Relaxed surfaces of GaAl5Si2Be2N10 (P21)

Miller indices refer to the conventional cell with roughly a = 6.1 Å, b = 4.9 Å, c = 13.2 Å, beta = 96.6°. A slab's termination, or an adsorbate's site, needn't be the most stable one. Unless it was free, the lattice is the bulk crystal's, which may come from another functional.

A (10-1) slab (20 Al, 8 Be, 4 Ga, 40 N and 8 Si atoms), relaxed in r2SCAN:
80
Lattice="4.8758 0 0 0 13.8623 0 0 0 25.4247" pbc="T T F"
N 3.024 5.495 7.065
Al 4.809 5.609 7.157
N 0.571 7.257 7.471
N 3.166 2.705 7.647
Al 2.335 7.067 7.632
Be 4.738 2.71 7.914
N 0.692 4.182 8.057
Si 2.477 4.18 8.077
N 2.942 13.488 8.274
Ga 4.771 13.542 8.351
Al 2.46 1.373 8.656
N 0.564 1.408 8.785
N 3.165 10.676 8.819
Be 4.739 10.643 9.098
N 2.986 7.65 9.236
Al 4.867 7.677 9.193
N 0.694 12.11 9.268
Si 2.468 12.145 9.257
Al 0.001 4.572 9.836
N 2.967 4.56 9.788
Al 2.456 9.351 9.832
N 0.55 9.319 9.943
N 3.105 1.741 10.423
N 0.538 6.278 10.379
Al 2.424 6.253 10.402
Si 4.845 1.68 10.467
N 0.628 3.211 10.953
Be 2.435 3.261 10.952
N 2.969 12.451 10.978
Al 4.863 12.511 11.032
N 0.477 0.393 11.548
Ga 2.435 0.351 11.56
N 3.109 9.622 11.604
Si 4.861 9.59 11.607
N 2.985 6.609 12.147
Al 4.864 6.638 12.134
N 0.638 11.135 12.088
Be 2.422 11.179 12.112
N 2.981 3.538 12.713
Al 0.006 3.572 12.69
N 0.543 8.342 12.712
Al 2.444 8.308 12.734
N 3.076 0.745 13.336
Be 4.86 0.701 13.313
Al 2.426 5.242 13.29
N 0.547 5.271 13.277
N 0.671 2.258 13.82
Si 2.423 2.29 13.818
N 2.915 11.488 13.876
Ga 4.873 11.529 13.865
Al 2.425 13.232 14.393
N 0.531 13.291 14.447
Be 4.873 8.619 14.472
N 3.066 8.67 14.471
N 2.976 5.602 15.046
Al 4.862 5.627 15.023
N 0.667 10.139 15.001
Si 2.407 10.201 14.958
N 2.987 2.561 15.482
Al 0.018 2.529 15.592
N 0.529 7.32 15.637
Al 2.439 7.308 15.589
N 0.548 4.23 16.189
Al 2.429 4.204 16.232
Si 0.03 13.597 16.167
N 3.132 13.633 16.157
Be 2.301 1.238 16.327
N 0.727 1.204 16.606
N 3.002 10.472 16.64
Al 0.022 10.507 16.769
Ga 2.333 12.201 17.073
N 0.504 12.254 17.151
Si 0.039 7.7 17.348
N 3.13 7.698 17.367
Be 2.3 9.17 17.511
Al 4.773 4.813 17.793
N 0.728 9.175 17.778
N 3.009 4.624 17.954
Al 2.371 6.271 18.268
N 0.586 6.385 18.36

A (10-1) slab (20 Al, 8 Be, 4 Ga, 40 N and 8 Si atoms), relaxed in r2SCAN:
80
Lattice="4.8758 0 0 0 13.8623 0 0 0 25.5224" pbc="T T F"
N 2.961 4.515 6.894
Al 4.708 4.645 7.106
N 3.077 1.706 7.51
N 0.544 6.234 7.518
Be 2.335 3.171 7.559
Al 2.302 5.986 7.653
Si 4.66 1.723 7.891
N 0.63 3.187 7.996
N 2.947 12.442 8.161
Al 4.686 12.546 8.349
Ga 2.418 0.305 8.625
N 0.485 0.376 8.647
N 3.109 9.638 8.781
Be 2.366 11.125 8.868
Si 4.705 9.662 9.115
Al 4.864 6.652 9.212
N 0.658 11.139 9.185
N 2.988 6.622 9.266
Al 0.062 3.622 9.893
N 0.559 8.339 9.864
Al 2.446 8.314 9.868
N 3.087 3.571 10.055
N 0.592 5.326 10.429
N 3.11 0.746 10.477
Be 4.859 0.725 10.55
Al 2.476 5.262 10.475
N 0.72 2.246 10.978
Si 2.49 2.284 11.019
Ga 0.045 11.565 11.125
N 3.01 11.511 11.235
N 3.095 8.664 11.638
N 0.591 13.344 11.624
Al 2.494 13.252 11.597
Be 0 8.609 11.72
Al 0.022 5.652 12.189
N 3.017 5.656 12.221
N 0.719 10.121 12.188
Si 2.477 10.196 12.203
N 3.003 2.54 12.712
Al 0.036 2.566 12.717
Al 2.473 7.332 12.805
N 0.565 7.358 12.81
N 0.579 4.242 13.302
Al 2.46 4.246 13.333
Si 0.039 13.564 13.319
N 3.157 13.639 13.334
Be 2.438 1.289 13.802
N 0.657 1.233 13.884
N 3.029 10.416 13.898
Al 0.056 10.509 13.925
N 0.572 12.249 14.287
Ga 2.483 12.195 14.397
Si 0.052 7.614 14.504
N 3.158 7.652 14.545
Al 0.038 4.636 15.047
N 0.673 9.152 15.045
Be 2.422 9.173 14.973
N 3.03 4.572 15.094
N 0.649 6.327 15.468
Al 2.5 6.276 15.629
Al 0.008 1.584 15.654
N 2.997 1.559 15.658
Al 2.426 3.246 16.31
N 0.55 3.276 16.256
N 3.096 12.621 16.337
Si 2.267 0.236 16.407
N 0.672 0.26 16.742
Be 4.804 12.635 16.655
N 2.923 9.522 16.876
Ga 4.856 9.593 16.898
Al 2.248 11.214 17.173
N 0.509 11.318 17.361
N 3.068 6.711 17.526
Si 2.222 8.175 17.632
Al 4.74 3.912 17.869
N 2.982 3.664 18.005
Be 4.772 6.727 17.963
N 0.639 8.192 18.012
Al 2.27 5.253 18.417
N 0.523 5.383 18.628

A (101) slab (20 Al, 8 Be, 4 Ga, 40 N and 8 Si atoms), relaxed in r2SCAN:
80
Lattice="4.8758 0 0 0 15.125 0 0 0 22.7562" pbc="T T F"
N 0.558 2.98 6.961
N 0.568 6.171 7.118
N 0.737 8.989 7.101
N 0.569 12.193 7.096
N 0.735 15.014 7.138
Al 2.313 2.946 7.176
Al 2.346 6.15 7.191
Al 2.342 12.128 7.226
Be 2.296 9.085 7.395
Be 2.302 15.083 7.385
Al 0.036 1.423 7.799
Al 0.01 4.526 7.762
N 2.999 4.545 7.777
Si 0.038 7.644 7.844
N 3.132 7.671 7.836
Ga 0.018 10.536 7.844
Si 0.031 13.658 7.834
N 3.137 13.67 7.781
N 3.002 1.427 7.965
N 2.939 10.555 7.984
N 0.672 1.437 9.642
N 0.538 4.511 9.616
Al 2.411 4.505 9.639
N 0.529 7.643 9.594
Al 2.432 7.638 9.647
N 0.463 13.644 9.608
Si 2.416 1.475 9.664
N 0.671 10.536 9.725
Si 2.408 10.578 9.708
Ga 2.411 13.628 9.657
Be 4.864 0.024 10.448
N 3.08 0.088 10.475
Al 0.012 2.949 10.493
N 2.983 2.928 10.472
N 2.981 6.059 10.487
Al 4.866 6.076 10.469
Be 4.87 9.125 10.484
N 3.069 9.171 10.48
N 2.985 12.006 10.539
Al 0 12.073 10.52
Al 2.438 0.026 12.237
N 0.547 0.092 12.217
N 0.631 2.927 12.276
Be 2.432 2.973 12.272
N 0.543 6.039 12.27
Al 2.428 6.022 12.287
Al 2.45 9.15 12.263
N 0.545 9.17 12.285
N 0.642 12.011 12.282
Be 2.426 12.074 12.309
Si 4.846 1.52 13.048
N 3.109 1.563 13.032
Al 4.869 4.46 13.109
N 2.976 7.587 13.14
Al 4.849 7.594 13.117
Si 4.854 10.624 13.092
N 3.11 10.661 13.114
N 2.901 13.579 13.148
Ga 4.849 13.595 13.099
N 2.967 4.456 13.162
N 0.501 1.543 14.772
N 0.564 10.672 14.791
Ga 2.456 1.562 14.913
N 0.694 4.427 14.921
Si 2.475 4.454 14.912
Si 2.469 13.565 14.922
N 0.561 7.553 14.979
Al 2.448 7.572 14.994
Al 2.474 10.676 14.957
N 0.699 13.553 14.976
Be 4.734 3.013 15.361
Be 4.74 12.141 15.371
Al 4.78 15.095 15.53
N 3.005 5.928 15.638
Al 4.784 5.949 15.565
Al 4.751 9.152 15.58
N 3.173 12.209 15.618
N 3.175 3.109 15.655
N 3.007 15.031 15.66
N 2.996 9.118 15.795

A (100) slab (20 Al, 8 Be, 4 Ga, 40 N and 8 Si atoms), relaxed in r2SCAN with the first 32 atoms held:
80
Lattice="4.8758 0 0 0 13.1847 0 0 0 26.7718" pbc="T T F"
N 0.673 3.733 11.188
Si 2.428 3.775 11.189
Be 4.854 2.119 11.382
N 3.076 2.168 11.402
N 0.638 11.711 11.764
Be 2.416 11.76 11.784
N 3.11 10.146 11.978
Si 4.866 10.103 11.977
N 0.546 6.558 12.393
Al 2.422 6.562 12.385
Al 0.008 4.776 12.594
N 2.978 4.762 12.55
Al 2.431 1.421 12.982
N 0.54 1.488 13.008
N 2.911 12.793 13.225
Ga 4.863 12.817 13.188
N 0.541 9.461 13.532
Al 2.446 9.441 13.579
N 2.987 7.651 13.79
Al 4.864 7.669 13.781
N 0.628 4.05 14.205
Be 2.422 4.099 14.19
Si 4.856 2.444 14.387
N 3.106 2.497 14.35
N 0.668 12.076 14.828
Si 2.418 12.129 14.792
N 3.066 10.522 14.973
Be 4.86 10.474 14.988
N 0.549 6.922 15.389
Al 2.426 6.904 15.397
Al 0.008 5.131 15.6
N 2.979 5.112 15.646
N 0.575 0.767 7.047
Al 2.353 0.645 7.18
N 2.957 12.13 7.284
Ga 4.791 12.24 7.361
N 0.741 3.333 8.249
Si 0.027 1.826 8.349
N 3.139 1.857 8.29
Be 2.31 3.305 8.506
N 0.696 11.312 8.797
Si 2.466 11.34 8.779
N 3.169 9.836 9.018
N 0.57 6.225 9.336
Be 4.746 9.915 9.284
Al 0.047 4.469 9.492
Al 2.33 6.132 9.518
N 3.008 4.406 9.623
N 0.464 1.072 9.942
Ga 2.419 1.043 10.006
N 2.971 12.392 10.165
Al 4.866 12.47 10.206
Al 2.462 9.094 10.522
N 0.555 9.118 10.629
Al 0.004 7.292 10.704
N 2.999 7.306 10.744
N 0.494 1.787 15.939
Ga 2.447 1.77 16.059
N 2.998 13.079 16.155
Al 0.016 13.161 16.254
N 0.534 9.8 16.628
Al 2.446 9.783 16.574
N 2.975 8.008 16.836
Al 4.859 8.023 16.792
Be 4.744 2.885 17.073
N 0.701 4.38 17.24
Si 2.483 4.407 17.235
N 3.178 2.874 17.377
Be 2.312 12.303 17.502
N 0.733 12.408 17.744
Si 0.041 10.898 17.994
N 3.135 10.897 18.016
Al 4.789 5.518 18.426
N 3.01 5.477 18.498
N 0.561 7.228 18.507
Al 2.45 7.234 18.52
Al 2.375 10.005 19.437
N 0.591 10.144 19.477
Al 4.766 8.5 19.655
N 3.009 8.383 19.885

A (10-2) slab (30 Al, 12 Be, 6 Ga, 60 N and 12 Si atoms), relaxed in r2SCAN with the first 50 atoms held:
120
Lattice="4.8758 0 0 0 16.8448 0 0 0 28.1515" pbc="T T F"
N 2.983 3.559 11.179
Al 4.86 3.551 11.182
N 0.628 15.664 11.248
Be 2.422 15.708 11.273
N 3.066 6.609 11.7
Be 4.86 6.564 11.676
N 0.546 1.869 11.77
Al 2.422 1.877 11.767
N 2.911 9.447 12.097
Ga 4.863 9.49 12.088
Al 2.446 4.95 12.31
N 0.54 4.929 12.351
N 3.076 12.541 12.647
Be 4.854 12.521 12.599
N 0.668 7.801 12.708
Si 2.418 7.863 12.72
Al 0.008 15.425 12.997
N 2.979 15.378 13.015
Al 2.431 10.89 13.221
N 0.54 10.918 13.286
N 2.987 1.637 13.527
Al 4.864 1.656 13.534
N 0.673 13.79 13.615
Si 2.428 13.819 13.645
Si 4.866 4.648 14.009
N 3.11 4.677 14.04
N 0.549 16.83 14.127
Al 2.426 16.811 14.12
N 2.977 7.549 14.368
Al 4.869 7.577 14.433
N 0.541 3.089 14.639
Al 2.446 3.042 14.658
Si 4.856 10.603 14.935
N 3.106 10.666 14.947
N 0.638 5.926 15.007
Be 2.416 5.946 15.056
Al 0.008 13.516 15.344
N 2.978 13.537 15.303
N 0.473 9.02 15.557
Ga 2.425 8.977 15.567
N 2.983 16.598 15.885
Al 4.86 16.59 15.888
N 0.628 11.858 15.954
Be 2.422 11.903 15.979
N 3.066 2.803 16.406
Be 4.86 2.758 16.382
N 0.546 14.908 16.476
Al 2.422 14.916 16.472
N 2.911 5.641 16.803
Ga 4.863 5.684 16.794
N 3.173 10.378 7.048
Be 4.758 10.195 7.287
N 2.951 13.227 7.489
Ga 4.781 13.241 7.583
N 0.572 8.738 7.698
Al 2.359 8.945 7.734
N 0.7 11.582 7.948
Si 2.474 11.635 7.955
N 3.167 16.333 7.988
Be 4.737 16.232 8.233
N 3.012 2.305 8.426
Al 4.791 2.324 8.505
Al 2.464 14.73 8.463
N 0.566 14.714 8.597
N 3.003 5.467 8.803
N 0.696 0.72 8.887
Si 2.482 0.728 8.907
Al 4.761 5.48 9.002
Al 2.459 3.813 9.345
Si 0.003 8.431 9.282
N 3.124 8.455 9.34
N 0.571 3.811 9.357
N 2.972 11.324 9.68
Al 4.869 11.353 9.746
Al 2.458 6.821 9.917
N 0.561 6.886 9.95
N 3.104 14.464 10.249
N 0.641 9.714 10.315
Si 4.843 14.389 10.267
Be 2.423 9.751 10.376
N 2.964 0.475 10.637
Al 4.864 0.465 10.676
N 0.477 12.811 10.847
Ga 2.438 12.769 10.846
N 0.526 1.14 17.023
Al 2.428 1.154 16.982
Be 4.864 8.719 17.327
N 0.66 3.995 17.4
Si 2.398 4.069 17.387
N 3.075 8.752 17.362
Al 0.011 11.617 17.709
N 2.975 11.603 17.732
Al 2.418 7.099 17.893
N 0.527 7.132 17.954
Si 2.419 10.04 18.341
N 2.997 14.679 18.257
Al 4.873 14.702 18.264
N 0.668 10.003 18.353
Si 0.04 0.892 18.755
N 3.131 0.9 18.774
N 0.55 13.033 18.877
Al 2.431 13.021 18.912
N 2.996 3.746 19.055
Al 0.017 3.729 19.186
Al 2.357 16.134 19.154
N 0.572 16.157 19.238
Be 2.294 2.23 19.425
N 0.725 2.131 19.671
Si 0.03 6.832 19.674
N 3.132 6.871 19.679
N 2.994 9.72 20.016
N 0.499 5.234 20.145
Ga 2.328 5.218 20.063
Al 0.033 9.658 20.175
Be 2.299 8.184 20.348
Al 4.766 12.522 20.533
N 0.734 8.045 20.596
N 3.004 12.753 20.645
Al 2.326 11.138 21.043
N 0.568 11.05 21.277

A (20-3) slab (40 Al, 16 Be, 8 Ga, 80 N and 16 Si atoms), relaxed in r2SCAN with the first 80 atoms held:
160
Lattice="4.8758 0 0 0 30.2521 0 0 0 25.3681" pbc="T T F"
N 0.628 2.924 10.446
N 0.638 27.169 10.434
Ga 2.425 0.017 10.512
N 0.473 0.058 10.496
Be 2.422 2.972 10.464
N 0.546 6.017 10.487
Al 2.422 6.025 10.483
Al 2.446 9.146 10.542
N 0.668 12.023 10.491
Si 2.418 12.087 10.493
Al 2.431 15.154 10.517
N 0.673 18.08 10.455
Si 2.428 18.114 10.481
Al 2.426 21.143 10.484
N 0.549 21.163 10.488
N 0.541 24.308 10.512
Al 2.446 24.265 10.537
Be 2.416 27.196 10.479
N 0.54 9.131 10.585
N 0.54 15.192 10.577
N 2.979 2.916 12.236
Al 0.008 2.96 12.211
N 2.977 12.032 12.171
Al 4.869 12.07 12.23
Al 0.008 18.079 12.206
N 2.978 18.094 12.162
Ga 4.863 27.207 12.236
Be 4.854 0.029 12.269
N 3.076 0.056 12.314
N 2.987 6.062 12.259
Al 4.864 6.082 12.263
N 3.11 9.145 12.293
Si 4.866 9.111 12.267
Si 4.856 15.138 12.255
N 3.106 15.202 12.257
N 2.983 21.208 12.261
Al 4.86 21.2 12.265
N 3.066 24.301 12.301
Be 4.86 24.253 12.284
N 2.911 27.167 12.252
N 0.673 1.44 13.075
Si 2.428 1.474 13.101
N 0.549 4.523 13.109
Al 2.426 4.503 13.105
N 0.541 7.669 13.132
N 0.638 10.529 13.054
Be 2.416 10.556 13.099
Ga 2.425 13.63 13.132
N 0.473 13.671 13.116
N 0.628 16.536 13.067
Be 2.422 16.584 13.084
N 0.546 19.63 13.107
Al 2.422 19.637 13.103
N 0.668 25.635 13.111
Si 2.418 25.699 13.113
Al 2.431 28.767 13.138
Al 2.446 7.625 13.157
N 0.54 22.744 13.206
Al 2.446 22.758 13.162
N 0.54 28.805 13.197
Al 0.008 1.439 14.826
N 2.978 1.454 14.783
Al 0.008 16.572 14.831
N 2.977 25.645 14.791
N 2.983 4.568 14.881
Al 4.86 4.56 14.885
Be 4.86 7.613 14.905
N 3.066 7.661 14.922
N 2.911 10.527 14.872
Ga 4.863 10.568 14.856
Be 4.854 13.641 14.889
N 3.076 13.669 14.934
N 2.979 16.529 14.856
N 2.987 19.674 14.88
Al 4.864 19.694 14.884
Si 4.866 22.724 14.887
N 3.11 22.757 14.913
Al 4.869 25.683 14.851
N 3.106 28.814 14.877
Si 4.856 28.75 14.875
N 3.165 3.067 7.104
N 3.022 5.915 7.065
N 3.163 27.308 7.12
N 2.944 30.186 7.107
Al 4.807 6.002 7.175
Ga 4.774 30.218 7.197
Be 4.736 3.018 7.365
Be 4.749 27.169 7.381
Al 2.458 1.567 7.838
N 0.691 4.433 7.79
Si 2.475 4.431 7.81
N 0.569 7.555 7.806
N 0.692 28.638 7.819
Si 2.466 28.691 7.821
Al 2.334 7.349 7.921
N 0.562 1.575 7.972
N 0.56 25.788 8.005
Al 2.346 25.996 8.012
N 3.1 1.589 9.644
N 2.965 4.476 9.561
Al 4.874 4.47 9.609
N 2.986 7.61 9.61
Al 4.867 7.631 9.574
Si 4.871 25.735 9.619
N 2.964 28.658 9.574
Al 4.861 28.7 9.633
Si 4.839 1.52 9.672
N 2.902 13.558 9.732
N 2.976 19.563 9.727
N 2.973 22.711 9.691
N 3.114 25.766 9.678
N 3.118 10.689 9.8
Ga 4.729 13.582 9.82
N 3.112 16.707 9.79
Al 4.751 19.593 9.821
Al 4.735 22.757 9.848
Be 4.697 10.597 10.017
Be 4.685 16.649 9.995
Be 2.249 24.188 15.372
Be 2.259 30.239 15.352
Ga 2.292 27.255 15.549
Al 2.329 21.235 15.559
N 0.546 21.268 15.645
N 0.676 24.128 15.577
N 0.465 27.279 15.637
N 0.68 30.148 15.569
N 0.66 8.993 15.718
Si 2.399 9.063 15.694
Al 2.415 12.129 15.721
N 0.666 15.071 15.712
Si 2.417 15.091 15.702
N 0.547 2.975 15.758
Al 2.429 2.954 15.793
N 0.527 6.108 15.807
Al 2.435 6.115 15.759
N 0.525 12.178 15.771
N 0.547 18.147 15.751
Al 2.43 18.129 15.785
Al 4.771 3.234 17.447
N 2.996 9.006 17.393
N 2.991 15.049 17.406
Al 0.016 9.012 17.524
Si 0.028 12.151 17.518
N 3.13 12.188 17.52
Al 4.764 17.904 17.47
N 3 18.147 17.54
N 3.007 3.029 17.562
Si 0.036 6.152 17.558
N 3.127 6.15 17.578
Al 0.031 15.016 17.566
Be 2.296 7.565 18.002
Be 2.297 13.587 17.977
Al 2.368 4.581 18.192
N 0.499 10.648 18.234
Ga 2.327 10.615 18.158
N 0.732 13.493 18.24
Al 2.324 16.614 18.19
N 0.583 4.668 18.303
N 0.725 7.516 18.264
N 0.565 16.567 18.435
